Relaxed structures from a DFT study of a vacancy of Si next to interstitial H in SiO2 (P3221)

They can include metastable forms, forms that only their symmetry keeps from distorting, and reference structures, such as a clean host or a free molecule. Many lattices were held, and may come from another functional. Learned potentials proposed many of the starting structures, and made any amorphous part.

A supercell with the defect (1 H, 48 O and 23 Si atoms, charge -1), relaxed in r2SCAN:
72
Lattice="0 -8.5203 -5.416 0 8.5203 -5.416 9.8384 0 -5.416" pbc="T T T"
O 8.204 0.674 -13.692
O 6.303 -1.111 -13.371
O 8.973 3.168 -13.372
Si 9.652 -4.331 -12.582
Si 7.206 -0.029 -12.624
O 8.928 5.467 -12.068
O 6.277 1.146 -11.993
O 8.689 -3.306 -11.796
O 3.3 -0.759 -11.522
O 8.062 -0.747 -11.429
O 5.401 3.588 -11.271
Si 3.726 -2.137 -10.807
Si 6.123 2.22 -10.797
Si 8.684 6.519 -10.846
Si 8.605 -2.103 -10.723
O 7.749 -5.958 -10.164
O 2.756 2.192 -10.227
O 7.595 2.54 -10.216
O 5.181 -1.944 -10.143
O 0.282 1.543 -9.779
O 7.615 5.987 -9.772
O 5.269 -6.352 -9.608
O 2.689 -2.527 -9.632
O 5.229 1.572 -9.623
O 7.606 -2.54 -9.496
Si 6.095 6.398 -9.248
Si 8.623 2.052 -9.066
Si 8.757 -6.538 -9.033
Si 3.765 1.852 -8.996
Si 1.263 -2.225 -8.93
Si 6.123 -2.22 -8.862
O 5.547 5.025 -8.523
O 8.156 0.682 -8.37
O 0.713 -3.597 -8.281
O 3.318 0.52 -8.224
O 5.436 -3.338 -7.909
O 6.221 -0.93 -7.928
O 3.868 3.079 -7.945
O 8.662 3.164 -7.907
O 3.653 -5.17 -7.821
O 1.41 -1.14 -7.753
Si 0.043 4.327 -7.291
Si 4.781 4.276 -7.34
Si 7.221 0.073 -7.19
Si 2.359 -0.032 -7.025
Si 4.448 -4.12 -6.873
O 1.404 -7.65 -6.708
O 1.361 1.193 -6.599
O 6.318 1.192 -6.472
O 3.767 5.239 -6.524
O 0.789 -5.135 -6.154
O 3.215 -3.17 -6.195
O 5.851 3.719 -6.246
O 8.201 -0.617 -6.111
O 0.897 3.711 -6.067
O 3.11 -0.5 -5.712
Si 1.316 -6.529 -5.523
H 4.041 -0.96 -5.449
Si 1.314 2.291 -5.423
Si 6.288 2.408 -5.418
O 5.235 -1.542 -4.992
O 2.808 -3.297 -4.78
O 0.303 -1.873 -4.818
O 2.734 2.496 -4.701
O 0.252 6.798 -4.673
O 0.237 1.837 -4.305
Si 1.575 -2.43 -3.981
Si 3.801 2.2 -3.534
O 1.038 -3.629 -3.017
O 1.997 -1.246 -2.954
O 3.565 0.795 -2.8
Si 2.542 -0.102 -1.955

A supercell with the defect (1 H, 96 O and 47 Si atoms, charge -1), relaxed in PBEsol:
144
Lattice="-12.2981 4.2602 0 -2.4596 -12.7805 0 7.3788 4.2602 10.8321" pbc="T T T"
Si -8.576 -6.3 0.001
Si -1.185 -2.061 0.009
Si -10.935 -1.872 0.033
Si -8.612 2.269 0.1
O -11.915 -5.908 0.366
O -4.536 -10.538 0.495
O -7.058 -6.081 0.547
O -2.131 -5.928 0.638
O -4.589 -1.711 0.592
O -11.994 2.398 0.62
O -9.452 -1.653 0.65
O -7.124 2.525 0.703
O -1.975 -11.71 0.755
O -4.578 -6.791 1.135
O -9.538 -6.729 1.223
O -2.158 -2.582 1.199
O -7.024 -2.524 1.185
O -11.928 -2.33 1.226
O -9.552 1.592 1.243
O -4.609 1.769 1.204
Si -3.382 -11.09 1.498
Si -11.111 -6.386 1.632
Si -6.069 -6.571 1.73
Si -1.135 -6.448 1.807
Si -8.499 -2.265 1.813
Si -3.633 -2.259 1.789
Si -11.022 1.95 1.846
Si -6.083 2.002 1.841
O -6.573 -7.977 2.37
O -1.593 -7.854 2.43
O -11.611 -7.771 2.374
O -9.05 -3.669 2.391
O -4.216 -3.633 2.403
O -1.493 0.444 2.413
O -6.582 0.591 2.466
O -3.115 -9.91 2.606
O 0.69 -3.628 2.57
O -6.072 -5.448 2.906
O -11.04 -5.311 2.896
O -3.555 -1.119 2.94
O -1.174 -5.384 3.038
O -8.449 -1.192 3.028
O 1.388 -1.145 2.958
O -6.011 3.101 3.034
Si -2.521 -8.658 3.465
Si -7.493 -8.514 3.597
Si -5.103 -4.332 3.565
Si -10.036 -4.244 3.556
Si -7.512 -0.03 3.646
Si -2.545 -0.017 3.574
Si -9.96 4.288 3.557
Si -0.255 -4.253 3.729
O -3.426 1.241 4.105
O -3.608 -7.645 4.192
O -8.386 -7.328 4.227
O -10.869 -3.015 4.218
O -6.04 -3.228 4.289
O 1.323 1.029 4.335
O -8.463 1.106 4.288
O -1.256 -3.167 4.399
O -4.093 -5.044 4.614
O -1.619 -9.195 4.704
O -8.931 3.667 4.662
O -9.126 -4.872 4.755
O -6.565 -0.67 4.796
O -4.075 3.688 4.774
O 0.703 -4.847 4.9
O -1.827 -0.662 4.886
Si -3.631 -6.435 5.309
Si -8.515 -6.22 5.403
Si -6.126 -2.09 5.444
Si 1.337 2.228 5.42
Si -8.527 2.284 5.406
Si -3.56 2.268 5.36
Si 1.311 -6.243 5.461
Si -1.344 -2.053 5.579
O -2.155 -6.185 5.948
O -2.106 2.507 6.035
O 2.831 2.469 5.999
O -7.076 -5.878 6.075
O -4.674 -1.88 6.106
O -7.084 2.475 6.113
O 0.133 -1.768 6.177
O -9.567 -1.675 6.177
O 2.672 -2.406 6.516
O -4.592 1.699 6.473
O 0.312 -6.87 6.582
O -4.638 -6.717 6.563
O -7.149 -2.586 6.591
O -7.021 5.971 6.575
O 0.364 1.852 6.665
O -2.321 -2.59 6.782
Si -1.166 -6.583 7.176
Si -6.021 1.927 7.22
Si 3.795 1.934 7.189
Si -6.081 -6.403 7.254
Si -8.551 -2.235 7.325
Si 1.245 -2.247 7.252
Si -1.131 2.053 7.253
Si -3.786 -2.202 7.421
O 3.24 0.539 7.804
O -4.143 4.958 7.842
O -1.687 -7.94 7.884
O 3.183 -7.902 7.916
O 0.814 -3.668 7.898
O -6.493 0.535 7.877
O -1.604 0.659 7.907
O -1.114 -5.41 8.302
O -3.649 -0.884 8.324
O -4.509 -3.307 8.363
O 1.322 -1.141 8.436
O 3.819 3.025 8.385
O -5.886 3.062 8.38
O -1.173 3.19 8.417
O 3.946 -5.423 8.508
O -6.066 -5.322 8.474
Si 2.249 -8.58 9.049
Si -0.164 -4.306 9.024
Si 2.301 0.005 9.023
Si -5.044 4.286 9.01
Si -2.603 0.084 9.057
Si -0.202 4.314 9.065
Si -7.357 -0.026 9.172
Si -5.403 -4.159 9.432
O 3.909 -3.063 9.598
O 1.381 1.206 9.616
O -6.078 5.374 9.632
O 1.208 -7.497 9.662
O -1.149 -3.204 9.688
O -3.485 1.275 9.699
O -1.11 5.523 9.657
O -6.75 -3.37 10.134
O 0.795 -4.953 10.172
O -1.668 -0.643 10.158
O 3.232 -0.581 10.213
O -4.069 3.781 10.21
O 5.622 3.597 10.252
O 0.712 3.688 10.254
O -6.506 -0.468 10.422
O -4.377 -4.849 10.482
Si 1.301 -6.355 10.812
Si 3.806 -1.99 10.799
H -5.558 -1.045 10.791
Si 1.307 2.29 10.822

A supercell with the defect (1 H, 96 O and 47 Si atoms, charge -1), relaxed in RPBE:
144
Lattice="-12.2981 4.2602 0 -2.4596 -12.7805 0 7.3788 4.2602 10.8321" pbc="T T T"
Si -8.565 -6.288 0.017
Si -1.187 -2.068 0.009
Si -10.935 -1.886 0.031
Si -8.594 2.278 0.085
O -11.88 -5.888 0.367
O -4.522 -10.503 0.491
O -7.029 -6.073 0.543
O -2.117 -5.926 0.621
O -9.442 -1.668 0.641
O -4.582 -1.713 0.59
O -11.986 2.391 0.609
O -7.094 2.533 0.674
O -1.963 -11.689 0.773
O -4.557 -6.811 1.158
O -2.149 -2.589 1.217
O -7.015 -2.541 1.202
O -11.919 -2.354 1.235
O -9.527 1.6 1.241
O -4.588 1.759 1.218
O -9.498 -6.735 1.26
Si -3.39 -11.078 1.514
Si -11.097 -6.395 1.631
Si -6.06 -6.583 1.742
Si -1.133 -6.457 1.806
Si -8.501 -2.283 1.821
Si -3.634 -2.269 1.798
Si -11.009 1.94 1.84
Si -6.076 1.996 1.836
O -6.572 -7.998 2.37
O -1.602 -7.867 2.424
O -11.591 -7.807 2.362
O -9.053 -3.693 2.396
O -4.214 -3.655 2.405
O -1.508 0.433 2.401
O -6.587 0.576 2.447
O 0.717 -3.664 2.543
O -3.153 -9.905 2.645
O -6.073 -5.469 2.934
O -11.047 -5.344 2.936
O -1.184 -5.389 3.04
O -8.466 -1.203 3.04
O 1.374 -1.164 2.973
O -3.576 -1.13 2.962
O -6.031 3.092 3.043
Si -2.535 -8.644 3.483
Si -7.511 -8.514 3.602
Si -10.047 -4.255 3.572
Si -5.113 -4.329 3.58
Si -7.523 -0.027 3.641
Si -2.559 -0.014 3.578
Si -9.968 4.286 3.551
Si -0.248 -4.251 3.714
O -3.448 1.252 4.094
O -3.626 -7.616 4.197
O -8.413 -7.319 4.218
O -10.895 -3.016 4.214
O -6.067 -3.211 4.274
O -8.483 1.119 4.267
O 1.301 1.051 4.295
O -1.248 -3.139 4.354
O -1.626 -9.168 4.731
O -4.104 -5.004 4.665
O -8.956 3.683 4.694
O -9.123 -4.849 4.789
O -6.567 -0.643 4.807
O -4.092 3.704 4.796
O 0.705 -4.829 4.905
O -1.819 -0.635 4.897
Si -3.629 -6.413 5.332
Si -8.515 -6.218 5.411
Si -6.117 -2.073 5.441
Si 1.336 2.23 5.41
Si -8.528 2.287 5.406
Si -3.56 2.275 5.361
Si 1.313 -6.235 5.459
Si -1.321 -2.042 5.56
O -2.139 -6.163 5.952
O -2.09 2.515 6.017
O 2.842 2.459 5.979
O -7.058 -5.886 6.067
O -4.644 -1.865 6.073
O 0.169 -1.76 6.145
O -7.063 2.486 6.085
O -9.544 -1.669 6.152
O 2.704 -2.437 6.545
O -4.573 1.685 6.492
O 0.332 -6.857 6.607
O -4.617 -6.723 6.601
O -7.118 -2.575 6.616
O -7.008 5.961 6.597
O 0.376 1.825 6.665
O -2.29 -2.609 6.766
Si -1.16 -6.584 7.189
Si 1.254 -2.26 7.249
Si -6.021 1.922 7.21
Si 3.792 1.926 7.188
Si -1.128 2.037 7.246
Si -6.081 -6.42 7.265
Si -8.548 -2.244 7.317
Si -3.766 -2.22 7.396
O -6.515 0.517 7.845
O 3.241 0.523 7.804
O -4.15 4.927 7.832
O -1.676 -7.963 7.871
O 3.184 -7.922 7.894
O 0.799 -3.686 7.882
O -1.611 0.635 7.888
O -1.138 -5.422 8.336
O -4.503 -3.352 8.302
O -3.644 -0.921 8.337
O 1.31 -1.154 8.444
O -5.912 3.04 8.395
O 3.787 3.029 8.383
O -1.178 3.174 8.42
O 3.914 -5.434 8.52
O -6.096 -5.345 8.498
Si 2.239 -8.581 9.041
Si -0.178 -4.3 9.033
Si 2.288 0.002 9.027
Si -5.056 4.27 9.013
Si -7.393 -0.011 9.145
Si -2.603 0.07 9.06
Si -0.203 4.306 9.06
Si -5.396 -4.161 9.415
O 3.877 -3.05 9.583
O 1.358 1.208 9.608
O -6.099 5.361 9.628
O -1.117 5.527 9.636
O 1.211 -7.477 9.652
O -1.164 -3.186 9.685
O -3.503 1.268 9.681
O -6.735 -3.329 10.114
O 0.797 -4.925 10.19
O -1.649 -0.617 10.179
O 3.22 -0.567 10.235
O 5.613 3.593 10.249
O -4.072 3.778 10.219
O 0.709 3.697 10.268
O -6.535 -0.404 10.423
O -4.352 -4.831 10.468
H -5.663 -0.951 10.71
Si 1.308 -6.338 10.815
Si 3.802 -1.984 10.805
Si 1.304 2.288 10.828
